Relaxed structures from a DFT study of interstitial H near the interface of pseudomorphic Al0.25Ga0.75N on GaN(0001)

They can include metastable forms and reference structures, such as a clean host or a free molecule. Learned potentials proposed many of the starting structures, and made any amorphous part.

A periodic cell (Al20Ga140HN160, charge -1), relaxed in r2SCAN:
321
Lattice="12.7344 0 0 0 11.0283 0 0 0 25.7721" pbc="T T T"
N 12.732 7.347 0.645
N 3.183 1.842 0.666
N 6.364 1.844 0.712
N 9.551 1.824 0.667
N 12.73 1.826 0.713
N 1.584 4.595 0.717
N 4.775 4.595 0.715
N 7.96 4.595 0.717
N 11.142 4.567 0.687
N 3.176 7.349 0.717
N 6.37 7.347 0.671
N 9.55 7.349 0.691
N 1.608 10.114 0.685
N 4.772 10.108 0.709
N 7.942 10.114 0.685
N 11.139 10.101 0.689
Ga 1.597 0.917 1.34
Ga 4.768 0.923 1.342
Ga 7.96 0.918 1.34
Ga 3.179 3.674 1.346
Ga 9.551 3.657 1.343
Ga 4.779 6.438 1.349
Ga 11.146 6.413 1.312
Ga 0.011 9.187 1.311
Ga 6.365 9.182 1.34
Ga 9.535 9.193 1.323
Ga 11.135 0.897 1.363
Ga 6.368 3.68 1.358
Ga 12.73 3.663 1.355
Ga 1.567 6.441 1.365
Ga 7.968 6.441 1.365
Ga 3.181 9.188 1.352
N 11.143 6.34 3.225
N 0.072 9.225 3.223
N 9.474 9.227 3.232
N 1.606 0.928 3.293
N 4.771 0.925 3.297
N 7.944 0.928 3.293
N 11.138 0.869 3.313
N 0.005 3.645 3.303
N 9.542 3.643 3.296
N 3.18 3.685 3.299
N 6.367 3.687 3.307
N 1.553 6.449 3.314
N 4.775 6.44 3.301
N 7.99 6.45 3.314
N 3.196 9.188 3.3
N 6.35 9.186 3.293
Ga 3.182 1.848 3.936
Ga 6.365 1.847 3.932
Ga 9.558 1.806 3.936
Ga 12.723 1.805 3.933
Ga 1.575 4.609 3.933
Ga 4.772 4.603 3.935
Ga 7.973 4.609 3.932
Ga 11.14 4.563 3.918
Ga 3.161 7.347 3.932
Ga 6.385 7.348 3.936
Ga 1.606 10.115 3.918
Ga 4.774 10.108 3.933
Ga 7.937 10.115 3.918
Ga 9.657 7.407 3.965
Ga 12.624 7.408 3.968
Ga 11.141 9.979 3.965
H 11.142 8.264 4.596
N 0.002 1.842 5.895
N 3.183 1.831 5.893
N 6.363 1.831 5.891
N 9.544 1.843 5.896
N 1.598 4.586 5.894
N 4.773 4.591 5.894
N 7.949 4.586 5.893
N 11.14 4.595 5.885
N 0.04 7.324 5.949
N 3.188 7.348 5.893
N 6.358 7.348 5.895
N 9.507 7.324 5.947
N 1.587 10.104 5.885
N 4.773 10.105 5.892
N 7.958 10.105 5.885
N 11.14 10.154 5.947
Ga 1.585 0.912 6.521
Ga 4.773 0.912 6.522
Ga 7.96 0.912 6.521
Ga 11.14 0.938 6.54
Ga -0.001 3.68 6.52
Ga 3.182 3.668 6.523
Ga 6.364 3.668 6.523
Ga 9.547 3.68 6.52
Ga 1.609 6.419 6.54
Ga 4.773 6.431 6.523
Ga 7.938 6.419 6.54
Ga 11.14 6.44 6.525
Ga 3.177 9.185 6.52
Ga 6.369 9.186 6.521
Ga 9.558 9.181 6.525
Ga 12.722 9.181 6.525
N 1.589 0.915 8.483
N 4.773 0.913 8.482
N 7.956 0.915 8.483
N 11.14 0.929 8.503
N 0 3.675 8.486
N 3.183 3.669 8.484
N 6.363 3.669 8.486
N 9.546 3.676 8.484
N 1.601 6.423 8.503
N 4.773 6.428 8.485
N 7.945 6.423 8.502
N 11.14 6.427 8.492
N 0 9.188 8.492
N 3.181 9.186 8.485
N 6.365 9.186 8.483
N 9.546 9.188 8.495
Ga 0 1.838 9.119
Ga 3.182 1.832 9.112
Ga 6.365 1.831 9.114
Ga 9.546 1.839 9.117
Ga 1.593 4.589 9.121
Ga 4.772 4.591 9.115
Ga 7.955 4.589 9.121
Ga 11.139 4.593 9.116
Ga 0.001 7.346 9.109
Ga 3.185 7.347 9.121
Ga 6.362 7.349 9.119
Ga 9.545 7.345 9.111
Ga 1.588 10.106 9.116
Ga 4.774 10.104 9.113
Ga 7.956 10.106 9.116
Ga 11.141 10.111 9.111
N 0 1.833 11.08
N 3.182 1.833 11.07
N 6.364 1.831 11.075
N 9.546 1.836 11.075
N 1.593 4.59 11.081
N 4.771 4.593 11.076
N 7.958 4.59 11.081
N 11.138 4.591 11.078
N -0.001 7.348 11.071
N 3.184 7.347 11.081
N 6.363 7.35 11.076
N 9.547 7.345 11.077
N 1.589 10.107 11.077
N 4.775 10.107 11.075
N 7.953 10.107 11.077
N 11.143 10.108 11.076
Ga 1.592 0.916 11.71
Ga 4.771 0.915 11.709
Ga 7.957 0.916 11.71
Ga 11.139 0.916 11.707
Ga 3.182 3.669 11.711
Ga 6.364 3.671 11.7
Ga 9.549 3.671 11.712
Ga 12.732 3.672 11.701
Ga 1.588 6.43 11.708
Ga 4.775 6.43 11.713
Ga 7.955 6.43 11.709
Ga 11.142 6.431 11.707
Ga 3.182 9.187 11.7
Ga 6.364 9.186 11.711
Ga 9.549 9.186 11.695
Ga 12.732 9.184 11.706
N 6.364 3.671 13.649
N 3.182 9.187 13.65
N 9.548 9.186 13.647
N 1.621 0.933 13.673
N 4.742 0.933 13.672
N 7.987 0.933 13.673
N 11.109 0.933 13.672
N 3.182 3.636 13.673
N 9.548 3.637 13.674
N 12.732 3.672 13.651
N 1.559 6.447 13.672
N 4.804 6.446 13.674
N 7.925 6.447 13.672
N 11.171 6.447 13.671
N 6.364 9.151 13.673
N 12.732 9.15 13.671
Al 3.182 1.834 14.274
Ga 6.365 1.834 14.286
Al 9.549 1.834 14.273
Ga 12.732 1.834 14.285
Ga 1.59 4.591 14.285
Ga 4.773 4.59 14.287
Ga 7.956 4.591 14.285
Ga 11.14 4.592 14.285
Ga 3.181 7.349 14.285
Al 6.365 7.348 14.273
Ga 9.549 7.349 14.283
Al 12.732 7.348 14.271
Ga 1.589 10.105 14.285
Ga 4.773 10.105 14.286
Ga 7.957 10.105 14.285
Ga 11.14 10.105 14.283
N 3.182 1.834 16.167
N 9.548 1.834 16.167
N 6.365 1.87 16.243
N 12.732 1.87 16.242
N 1.559 4.573 16.242
N 4.804 4.573 16.243
N 7.925 4.573 16.242
N 11.171 4.573 16.242
N 6.365 7.348 16.167
N 12.732 7.348 16.166
N 3.182 7.384 16.242
N 9.548 7.384 16.241
N 1.621 10.088 16.242
N 4.742 10.088 16.243
N 7.987 10.088 16.242
N 11.109 10.087 16.241
Ga 1.596 0.919 16.846
Ga 4.767 0.919 16.847
Ga 7.962 0.919 16.846
Ga 11.134 0.918 16.844
Ga 3.181 3.665 16.847
Al 6.364 3.672 16.843
Ga 9.548 3.665 16.845
Al 12.732 3.672 16.841
Ga 1.584 6.433 16.845
Ga 4.779 6.433 16.846
Ga 7.95 6.433 16.845
Ga 11.146 6.433 16.845
Al 3.181 9.186 16.842
Ga 6.365 9.179 16.846
Al 9.548 9.186 16.84
Ga 12.732 9.179 16.845
N 6.364 3.672 18.732
N 12.732 3.672 18.731
N 3.182 9.186 18.731
N 9.548 9.186 18.73
N 1.623 0.935 18.801
N 4.74 0.934 18.802
N 7.989 0.935 18.801
N 11.107 0.934 18.799
N 3.182 3.634 18.802
N 9.548 3.634 18.8
N 1.557 6.448 18.8
N 4.806 6.448 18.801
N 7.923 6.448 18.8
N 11.173 6.448 18.8
N 6.364 9.148 18.801
N 12.732 9.148 18.8
Al 3.182 1.835 19.408
Ga 6.364 1.842 19.41
Al 9.548 1.834 19.404
Ga 12.732 1.841 19.406
Ga 1.584 4.588 19.408
Ga 4.779 4.588 19.411
Ga 7.95 4.588 19.408
Ga 11.146 4.587 19.408
Al 6.364 7.348 19.406
Al 12.733 7.348 19.405
Ga 3.182 7.354 19.408
Ga 9.548 7.354 19.407
Ga 1.596 10.102 19.407
Ga 4.767 10.102 19.408
Ga 7.962 10.102 19.407
Ga 11.134 10.102 19.406
N 3.183 1.836 21.293
N 9.548 1.834 21.289
N -0.001 7.347 21.29
N 6.364 7.347 21.292
N 6.364 1.874 21.363
N 12.732 1.872 21.359
N 1.557 4.572 21.361
N 4.806 4.573 21.366
N 7.923 4.572 21.362
N 11.173 4.57 21.361
N 3.183 7.386 21.361
N 9.548 7.385 21.36
N 1.624 10.087 21.361
N 4.74 10.088 21.361
N 7.988 10.087 21.361
N 11.107 10.086 21.359
Ga 1.596 0.921 21.97
Ga 4.766 0.92 21.974
Ga 7.963 0.921 21.97
Ga 11.134 0.92 21.969
Al -0.001 3.67 21.971
Ga 3.181 3.666 21.976
Al 6.365 3.674 21.976
Ga 9.546 3.663 21.971
Ga 1.584 6.432 21.971
Ga 4.78 6.434 21.977
Ga 7.949 6.432 21.971
Ga 11.147 6.432 21.968
Al 3.183 9.185 21.97
Ga 6.363 9.177 21.971
Al 9.548 9.186 21.967
Ga 12.732 9.178 21.967
N 1.626 0.94 23.919
N 4.738 0.937 23.926
N 7.99 0.94 23.919
N 11.105 0.937 23.917
N 3.181 3.635 23.928
N 9.544 3.628 23.921
N 0.003 3.668 23.858
N 6.365 3.675 23.865
N 1.557 6.448 23.92
N 7.919 6.448 23.92
N 11.175 6.445 23.916
N 4.808 6.451 23.929
N 0 9.147 23.915
N 6.361 9.143 23.92
N 3.185 9.183 23.857
N 9.546 9.187 23.852
Al 3.181 1.837 24.544
Ga 6.365 1.842 24.536
Al 9.55 1.831 24.544
Ga 12.73 1.836 24.538
Ga 1.583 4.591 24.541
Ga 4.777 4.591 24.54
Ga 7.954 4.591 24.541
Ga 11.145 4.58 24.523
Al -0.001 7.347 24.533
Al 6.367 7.347 24.547
Ga 3.179 7.352 24.541
Ga 9.548 7.352 24.525
Ga 1.6 10.106 24.521
Ga 4.769 10.103 24.534
Ga 7.955 10.106 24.521
Ga 11.136 10.104 24.524

A periodic cell (Al20Ga140HN160, charge +1), relaxed in r2SCAN:
321
Lattice="12.7344 0 0 0 11.0283 0 0 0 25.7721" pbc="T T T"
N 3.18 1.836 0.664
N 6.362 1.838 0.708
N 9.546 1.828 0.657
N 12.732 1.833 0.706
N 1.588 4.593 0.708
N 4.771 4.593 0.709
N 7.945 4.595 0.702
N 11.137 4.59 0.715
N 3.177 7.351 0.711
N 6.36 7.351 0.663
N 9.542 7.355 0.705
N 12.732 7.351 0.663
N 1.59 10.105 0.71
N 4.769 10.106 0.709
N 7.955 10.105 0.708
N 11.137 10.104 0.708
Ga 1.596 0.917 1.327
Ga 4.766 0.919 1.328
Ga 7.956 0.917 1.324
Ga 11.135 0.917 1.323
Ga 0.004 3.666 1.321
Ga 3.181 3.667 1.327
Ga 6.357 3.674 1.336
Ga 9.53 3.659 1.294
Ga 1.583 6.434 1.329
Ga 4.774 6.435 1.328
Ga 7.946 6.437 1.323
Ga 11.141 6.445 1.308
Ga 3.181 9.187 1.341
Ga 6.361 9.182 1.327
Ga 9.545 9.191 1.337
Ga 12.731 9.184 1.326
N 1.591 0.916 3.289
N 4.771 0.918 3.289
N 7.955 0.916 3.287
N 11.139 0.917 3.287
N 3.177 3.67 3.29
N 6.358 3.675 3.295
N 9.513 3.654 3.266
N 12.726 3.667 3.288
N 1.58 6.428 3.295
N 4.77 6.433 3.289
N 7.95 6.435 3.287
N 11.132 6.433 3.28
N 3.18 9.186 3.297
N 6.362 9.187 3.288
N 9.546 9.19 3.295
N 12.729 9.185 3.29
Ga 11.096 4.57 3.767
Ga 0 1.826 3.917
Ga 3.183 1.833 3.927
Ga 6.362 1.836 3.92
Ga 9.545 1.822 3.912
Ga 1.592 4.588 3.918
Ga 4.768 4.596 3.92
Ga 7.941 4.6 3.908
Ga 3.178 7.349 3.925
Ga 6.357 7.354 3.925
Ga 9.539 7.355 3.916
Ga 12.727 7.355 3.921
Ga 1.591 10.104 3.921
Ga 4.772 10.108 3.923
Ga 7.951 10.107 3.919
Ga 11.139 10.105 3.922
H 12.104 5.146 5.503
N 11.258 4.662 5.838
N 0.011 1.804 5.881
N 3.188 1.838 5.885
N 6.374 1.846 5.879
N 9.574 1.855 5.874
N 1.582 4.585 5.889
N 4.783 4.6 5.879
N 7.984 4.609 5.872
N 3.176 7.345 5.884
N 12.718 7.343 5.89
N 6.362 7.357 5.882
N 9.525 7.375 5.88
N 1.596 10.097 5.879
N 4.775 10.111 5.881
N 7.955 10.125 5.878
N 11.141 10.106 5.882
Ga 1.614 0.893 6.525
Ga 4.782 0.919 6.521
Ga 7.956 0.926 6.52
Ga 11.15 0.905 6.529
Ga 9.499 3.648 6.535
Ga 3.201 3.675 6.522
Ga 6.368 3.679 6.519
Ga 1.594 6.433 6.537
Ga 4.772 6.437 6.523
Ga 7.944 6.448 6.528
Ga 0.006 9.197 6.523
Ga 3.189 9.184 6.523
Ga 6.364 9.197 6.522
Ga 9.536 9.217 6.526
Ga 0.091 3.566 6.601
Ga 11.09 6.562 6.6
N 1.598 0.917 8.477
N 4.783 0.923 8.473
N 7.969 0.93 8.47
N 11.15 0.92 8.477
N 0.012 3.666 8.51
N 3.191 3.679 8.474
N 6.38 3.682 8.472
N 9.575 3.691 8.454
N 1.592 6.433 8.483
N 4.778 6.436 8.475
N 7.961 6.44 8.476
N 11.137 6.447 8.508
N 0.003 9.192 8.475
N 3.188 9.19 8.477
N 6.372 9.196 8.474
N 9.551 9.196 8.479
Ga 0.009 1.817 9.144
Ga 3.192 1.839 9.118
Ga 6.373 1.842 9.117
Ga 9.562 1.838 9.118
Ga 1.613 4.601 9.136
Ga 4.783 4.6 9.118
Ga 7.964 4.606 9.12
Ga 11.155 4.603 9.131
Ga 0.013 7.363 9.135
Ga 3.19 7.354 9.123
Ga 6.365 7.359 9.118
Ga 9.536 7.367 9.144
Ga 1.598 10.108 9.123
Ga 4.78 10.114 9.118
Ga 7.958 10.119 9.12
Ga 11.146 10.109 9.124
N 0.005 1.833 11.083
N 3.188 1.84 11.065
N 6.372 1.839 11.067
N 9.557 1.845 11.061
N 1.6 4.598 11.079
N 4.779 4.598 11.069
N 7.97 4.599 11.066
N 11.146 4.6 11.072
N 0.004 7.355 11.075
N 3.187 7.351 11.072
N 6.37 7.355 11.065
N 9.551 7.355 11.083
N 1.593 10.111 11.072
N 4.781 10.113 11.069
N 7.96 10.116 11.07
N 11.148 10.113 11.073
Ga 1.602 0.919 11.722
Ga 4.779 0.922 11.714
Ga 7.964 0.925 11.714
Ga 11.143 0.921 11.722
Ga 0.006 3.677 11.711
Ga 3.192 3.675 11.719
Ga 6.372 3.678 11.703
Ga 9.556 3.678 11.72
Ga 1.596 6.437 11.723
Ga 4.78 6.436 11.716
Ga 7.957 6.436 11.72
Ga 11.147 6.439 11.722
Ga 0.004 9.193 11.722
Ga 3.188 9.192 11.705
Ga 6.37 9.192 11.715
Ga 9.552 9.198 11.711
N 0.002 3.678 13.65
N 6.371 3.678 13.645
N 3.186 9.192 13.648
N 1.626 0.938 13.674
N 4.748 0.939 13.669
N 7.993 0.94 13.668
N 11.113 0.939 13.673
N 3.187 3.642 13.672
N 9.554 3.642 13.671
N 1.563 6.453 13.675
N 4.809 6.453 13.67
N 7.929 6.452 13.672
N 11.175 6.453 13.673
N 0.002 9.157 13.674
N 6.37 9.156 13.67
N 9.552 9.193 13.651
Ga 0.003 1.839 14.294
Al 3.188 1.839 14.28
Ga 6.37 1.841 14.29
Al 9.553 1.84 14.281
Ga 1.595 4.596 14.294
Ga 4.779 4.597 14.292
Ga 7.96 4.596 14.293
Ga 11.146 4.597 14.295
Al 0.002 7.354 14.282
Ga 3.187 7.354 14.293
Al 6.369 7.354 14.279
Ga 9.552 7.354 14.293
Ga 1.595 10.11 14.294
Ga 4.777 10.111 14.291
Ga 7.96 10.112 14.292
Ga 11.144 10.111 14.296
N 3.185 1.839 16.17
N 9.552 1.839 16.171
N 0.001 1.875 16.245
N 6.369 1.875 16.243
N 1.562 4.578 16.246
N 4.808 4.578 16.244
N 7.929 4.578 16.245
N 11.174 4.578 16.246
N 0.001 7.353 16.171
N 3.185 7.389 16.245
N 6.368 7.353 16.169
N 9.552 7.389 16.245
N 1.624 10.092 16.246
N 4.745 10.092 16.244
N 7.99 10.093 16.244
N 11.112 10.092 16.247
Al 0.001 3.677 16.848
Al 6.368 3.677 16.846
Al 3.185 9.191 16.847
Al 9.551 9.191 16.847
Ga 1.599 0.923 16.851
Ga 4.77 0.923 16.85
Ga 7.966 0.924 16.851
Ga 11.137 0.924 16.852
Ga 3.185 3.67 16.851
Ga 9.551 3.67 16.852
Ga 1.587 6.437 16.852
Ga 4.783 6.438 16.851
Ga 7.953 6.438 16.851
Ga 11.149 6.438 16.852
Ga 0.001 9.184 16.852
Ga 6.367 9.184 16.85
N -0.001 3.676 18.738
N 6.366 3.676 18.736
N 3.183 9.19 18.737
N 9.55 9.19 18.737
N 1.624 0.938 18.806
N 4.742 0.938 18.805
N 7.991 0.938 18.806
N 11.109 0.938 18.807
N 3.183 3.638 18.806
N 9.55 3.638 18.807
N 1.558 6.452 18.807
N 4.808 6.452 18.805
N 7.925 6.452 18.806
N 11.175 6.452 18.807
N -0.001 9.152 18.807
N 6.366 9.152 18.805
Ga 0 1.845 19.41
Al 3.183 1.838 19.408
Ga 6.366 1.845 19.409
Al 9.55 1.838 19.409
Ga 1.586 4.592 19.41
Ga 4.78 4.592 19.409
Ga 7.952 4.592 19.41
Ga 11.148 4.592 19.41
Al -0.001 7.352 19.409
Ga 3.183 7.359 19.41
Al 6.366 7.352 19.408
Ga 9.55 7.359 19.41
Ga 1.597 10.106 19.41
Ga 4.769 10.106 19.409
Ga 7.963 10.106 19.409
Ga 11.136 10.106 19.409
N 3.182 1.837 21.298
N 9.549 1.837 21.299
N 6.364 7.352 21.297
N 12.732 7.351 21.299
N 6.365 1.875 21.367
N 12.733 1.875 21.369
N 1.557 4.575 21.369
N 4.806 4.576 21.367
N 7.924 4.575 21.368
N 11.173 4.575 21.37
N 3.182 7.389 21.368
N 9.549 7.389 21.368
N 1.623 10.089 21.368
N 4.74 10.089 21.367
N 7.989 10.089 21.367
N 11.108 10.089 21.367
Ga 1.597 0.921 21.967
Ga 4.767 0.921 21.968
Ga 7.962 0.921 21.966
Ga 11.134 0.921 21.966
Ga 3.182 3.667 21.967
Al 6.364 3.675 21.968
Ga 9.548 3.668 21.968
Al 12.732 3.675 21.97
Ga 1.584 6.436 21.968
Ga 4.779 6.436 21.968
Ga 7.949 6.437 21.966
Ga 11.147 6.436 21.968
Al 3.182 9.189 21.97
Ga 6.364 9.182 21.968
Al 9.548 9.19 21.968
Ga 12.732 9.182 21.968
N 1.625 0.937 23.927
N 4.737 0.937 23.927
N 7.989 0.937 23.925
N 11.105 0.936 23.925
N 3.18 3.634 23.927
N 9.546 3.634 23.929
N 6.361 3.674 23.862
N 12.731 3.674 23.866
N 1.554 6.452 23.927
N 4.806 6.452 23.927
N 7.919 6.453 23.925
N 11.174 6.452 23.93
N 6.363 9.149 23.927
N 12.732 9.149 23.927
N 3.18 9.188 23.865
N 9.547 9.19 23.863
Al 3.181 1.836 24.534
Ga 6.363 1.84 24.523
Al 9.547 1.832 24.527
Ga 12.732 1.837 24.52
Ga 1.587 4.592 24.521
Ga 4.774 4.592 24.523
Ga 7.947 4.593 24.517
Ga 11.142 4.591 24.521
Ga 3.18 7.355 24.525
Al 6.362 7.351 24.533
Ga 9.544 7.356 24.519
Al 12.733 7.351 24.531
Ga 1.593 10.105 24.524
Ga 4.768 10.106 24.524
Ga 7.958 10.105 24.522
Ga 11.136 10.104 24.522

A periodic cell (Al20Ga140HN160, charge +1), relaxed in r2SCAN:
321
Lattice="12.7344 0 0 0 11.0283 0 0 0 25.7721" pbc="T T T"
N 0.001 1.842 0.709
N 3.184 1.843 0.664
N 6.366 1.845 0.709
N 9.55 1.84 0.663
N 1.595 4.601 0.705
N 4.777 4.6 0.709
N 7.953 4.601 0.705
N 11.144 4.603 0.716
N 0.006 7.364 0.658
N 3.185 7.36 0.708
N 6.366 7.358 0.663
N 9.544 7.365 0.703
N 1.595 10.115 0.709
N 4.774 10.114 0.709
N 7.959 10.115 0.709
N 11.141 10.115 0.711
Ga 1.6 0.927 1.327
Ga 4.77 0.926 1.328
Ga 7.96 0.927 1.327
Ga 11.137 0.928 1.329
Ga 0.011 3.678 1.321
Ga 3.186 3.674 1.327
Ga 6.364 3.68 1.338
Ga 9.54 3.672 1.308
Ga 1.591 6.442 1.323
Ga 4.78 6.441 1.327
Ga 7.95 6.442 1.323
Ga 11.147 6.461 1.294
Ga 0.002 9.195 1.325
Ga 3.185 9.196 1.339
Ga 6.365 9.19 1.327
Ga 9.548 9.201 1.337
N 1.595 0.928 3.29
N 4.773 0.924 3.289
N 7.959 0.928 3.29
N 11.14 0.932 3.295
N 0.003 3.687 3.288
N 3.183 3.678 3.289
N 6.367 3.68 3.296
N 9.547 3.685 3.28
N 1.591 6.439 3.287
N 4.777 6.439 3.288
N 7.955 6.439 3.287
N 11.144 6.478 3.266
N 0.001 9.199 3.289
N 3.184 9.196 3.295
N 6.367 9.193 3.288
N 9.549 9.201 3.296
Ga 11.141 4.649 3.764
Ga 0.007 1.841 3.917
Ga 3.187 1.843 3.928
Ga 6.364 1.841 3.924
Ga 9.543 1.842 3.921
Ga 1.6 4.603 3.917
Ga 4.774 4.601 3.92
Ga 7.952 4.603 3.917
Ga 0.013 7.367 3.912
Ga 3.188 7.358 3.921
Ga 6.363 7.359 3.925
Ga 9.538 7.366 3.908
Ga 1.595 10.116 3.92
Ga 4.776 10.114 3.923
Ga 7.954 10.115 3.92
Ga 11.143 10.117 3.922
H 11.149 3.489 5.495
N 11.141 4.461 5.838
N 3.183 1.837 5.886
N 6.368 1.836 5.884
N 0.001 1.851 5.889
N 9.55 1.851 5.89
N 1.62 4.605 5.88
N 4.775 4.601 5.878
N 7.932 4.605 5.88
N 9.554 7.327 5.872
N 12.732 7.328 5.874
N 3.185 7.356 5.88
N 6.366 7.356 5.881
N 1.589 10.102 5.879
N 4.776 10.11 5.881
N 7.962 10.101 5.879
N 11.143 10.108 5.882
Ga 1.598 0.906 6.522
Ga 4.776 0.914 6.523
Ga 7.952 0.906 6.522
Ga 11.143 0.913 6.535
Ga 3.208 3.672 6.526
Ga 6.344 3.671 6.526
Ga 1.61 6.438 6.528
Ga 4.775 6.436 6.523
Ga 7.942 6.437 6.528
Ga 11.143 6.494 6.534
Ga 0.001 9.191 6.521
Ga 3.188 9.191 6.522
Ga 6.363 9.191 6.522
Ga 9.55 9.19 6.521
Ga 0.137 3.653 6.602
Ga 9.416 3.654 6.6
N 1.591 0.912 8.474
N 4.776 0.916 8.475
N 7.96 0.912 8.474
N 11.143 0.914 8.482
N 0.013 3.671 8.511
N 3.185 3.672 8.477
N 6.366 3.672 8.479
N 9.538 3.671 8.507
N 1.595 6.427 8.476
N 4.775 6.429 8.475
N 7.957 6.427 8.476
N 11.143 6.405 8.453
N 3.184 9.187 8.476
N 6.367 9.187 8.474
N 9.553 9.178 8.473
N 12.732 9.178 8.471
Ga 0.004 1.817 9.136
Ga 3.185 1.832 9.119
Ga 6.366 1.831 9.121
Ga 9.547 1.819 9.134
Ga 1.613 4.6 9.144
Ga 4.775 4.594 9.124
Ga 7.941 4.599 9.144
Ga 11.141 4.58 9.131
Ga 0.007 7.343 9.117
Ga 9.545 7.342 9.12
Ga 3.188 7.351 9.121
Ga 6.363 7.352 9.119
Ga 1.592 10.102 9.119
Ga 4.777 10.107 9.119
Ga 7.957 10.101 9.119
Ga 11.144 10.099 9.12
N 0 1.829 11.079
N 3.183 1.834 11.066
N 6.368 1.831 11.072
N 9.551 1.832 11.073
N 1.597 4.594 11.084
N 4.773 4.593 11.073
N 7.959 4.594 11.083
N 11.141 4.591 11.072
N 3.184 7.346 11.071
N 6.368 7.349 11.066
N 9.554 7.342 11.066
N 12.732 7.344 11.061
N 1.588 10.105 11.069
N 4.778 10.107 11.07
N 7.958 10.105 11.069
N 11.145 10.105 11.069
Ga 1.596 0.913 11.719
Ga 4.774 0.915 11.716
Ga 7.958 0.913 11.719
Ga 11.141 0.912 11.722
Ga 0.002 3.671 11.711
Ga 3.187 3.668 11.722
Ga 6.364 3.67 11.711
Ga 9.549 3.669 11.722
Ga 1.592 6.434 11.721
Ga 4.777 6.431 11.717
Ga 7.956 6.433 11.72
Ga 11.144 6.429 11.72
Ga 0 9.183 11.715
Ga 3.184 9.187 11.704
Ga 6.367 9.185 11.715
Ga 9.551 9.185 11.704
N -0.001 3.673 13.65
N 3.183 9.188 13.646
N 9.551 9.186 13.645
N 1.623 0.934 13.672
N 4.744 0.934 13.671
N 7.99 0.934 13.672
N 11.112 0.933 13.674
N 3.184 3.637 13.674
N 9.551 3.638 13.673
N 6.367 3.673 13.651
N 1.56 6.45 13.672
N 4.806 6.449 13.671
N 7.929 6.45 13.672
N 11.174 6.448 13.671
N 0 9.15 13.669
N 6.367 9.152 13.67
Ga 0.001 1.835 14.294
Al 3.184 1.835 14.28
Ga 6.367 1.835 14.294
Al 9.55 1.835 14.28
Ga 1.592 4.593 14.293
Ga 4.776 4.593 14.294
Ga 7.958 4.593 14.293
Ga 11.143 4.592 14.295
Al 0 7.35 14.281
Ga 3.184 7.351 14.293
Al 6.367 7.351 14.279
Ga 9.551 7.351 14.294
Ga 1.592 10.106 14.292
Ga 4.775 10.107 14.291
Ga 7.959 10.106 14.292
Ga 11.142 10.105 14.293
N 3.184 1.837 16.171
N 9.551 1.837 16.171
N 0 1.873 16.245
N 6.367 1.873 16.246
N 1.561 4.577 16.245
N 4.806 4.577 16.246
N 7.928 4.577 16.245
N 11.173 4.577 16.246
N 0 7.351 16.17
N 3.184 7.387 16.245
N 6.367 7.351 16.17
N 9.551 7.387 16.245
N 1.622 10.09 16.244
N 4.744 10.09 16.244
N 7.99 10.09 16.244
N 11.112 10.09 16.245
Al 0 3.675 16.848
Al 6.367 3.675 16.847
Al 3.184 9.19 16.846
Al 9.551 9.19 16.847
Ga 1.598 0.922 16.851
Ga 4.769 0.921 16.851
Ga 7.965 0.922 16.851
Ga 11.136 0.922 16.851
Ga 3.184 3.668 16.851
Ga 9.55 3.668 16.852
Ga 1.586 6.436 16.851
Ga 4.782 6.437 16.851
Ga 7.953 6.436 16.851
Ga 11.149 6.436 16.852
Ga 0 9.182 16.851
Ga 6.367 9.182 16.85
N 0 3.677 18.738
N 6.367 3.677 18.737
N 3.183 9.191 18.736
N 9.55 9.191 18.737
N 1.625 0.939 18.806
N 4.742 0.939 18.806
N 7.992 0.939 18.806
N 11.11 0.939 18.806
N 3.183 3.639 18.806
N 9.551 3.639 18.807
N 1.559 6.453 18.806
N 4.808 6.453 18.806
N 7.926 6.453 18.806
N 11.175 6.453 18.807
N 0 9.153 18.806
N 6.367 9.153 18.805
Ga 0 1.846 19.41
Al 3.184 1.839 19.408
Ga 6.367 1.846 19.409
Al 9.551 1.839 19.409
Ga 1.586 4.593 19.41
Ga 4.781 4.593 19.409
Ga 7.953 4.593 19.41
Ga 11.148 4.593 19.411
Al 0 7.354 19.409
Ga 3.184 7.36 19.409
Al 6.367 7.354 19.408
Ga 9.551 7.36 19.41
Ga 1.598 10.107 19.409
Ga 4.77 10.107 19.409
Ga 7.964 10.107 19.409
Ga 11.137 10.107 19.409
N 3.184 1.841 21.298
N 9.551 1.841 21.299
N 0 7.355 21.299
N 6.367 7.355 21.297
N 0 1.879 21.369
N 6.367 1.879 21.367
N 1.559 4.578 21.368
N 4.808 4.579 21.367
N 7.926 4.578 21.368
N 11.175 4.579 21.37
N 3.184 7.393 21.367
N 9.551 7.393 21.369
N 1.625 10.093 21.367
N 4.742 10.093 21.367
N 7.991 10.093 21.367
N 11.11 10.093 21.367
Ga 1.599 0.925 21.968
Ga 4.769 0.925 21.968
Ga 7.965 0.925 21.968
Ga 11.136 0.925 21.967
Al 0 3.679 21.97
Ga 3.184 3.671 21.967
Al 6.366 3.679 21.968
Ga 9.55 3.671 21.968
Ga 1.586 6.44 21.966
Ga 4.782 6.44 21.967
Ga 7.951 6.44 21.966
Ga 11.149 6.44 21.968
Ga 0 9.187 21.967
Al 3.184 9.193 21.969
Ga 6.367 9.186 21.968
Al 9.55 9.194 21.968
N 1.627 0.944 23.927
N 4.74 0.943 23.927
N 7.993 0.944 23.927
N 11.108 0.943 23.927
N 3.184 3.64 23.926
N 9.55 3.64 23.93
N 0 3.68 23.867
N 6.366 3.68 23.863
N 1.558 6.458 23.925
N 4.81 6.457 23.926
N 7.922 6.458 23.925
N 11.177 6.459 23.93
N 0 9.157 23.926
N 3.184 9.195 23.864
N 6.367 9.155 23.927
N 9.55 9.197 23.863
Ga 0.001 1.844 24.521
Al 3.184 1.842 24.533
Ga 6.366 1.846 24.523
Al 9.55 1.84 24.531
Ga 1.591 4.598 24.519
Ga 4.779 4.598 24.523
Ga 7.952 4.598 24.519
Ga 11.146 4.598 24.521
Al 0.004 7.36 24.527
Ga 3.185 7.361 24.523
Al 6.366 7.357 24.532
Ga 9.546 7.364 24.517
Ga 1.597 10.112 24.523
Ga 4.772 10.112 24.524
Ga 7.961 10.112 24.523
Ga 11.139 10.112 24.524
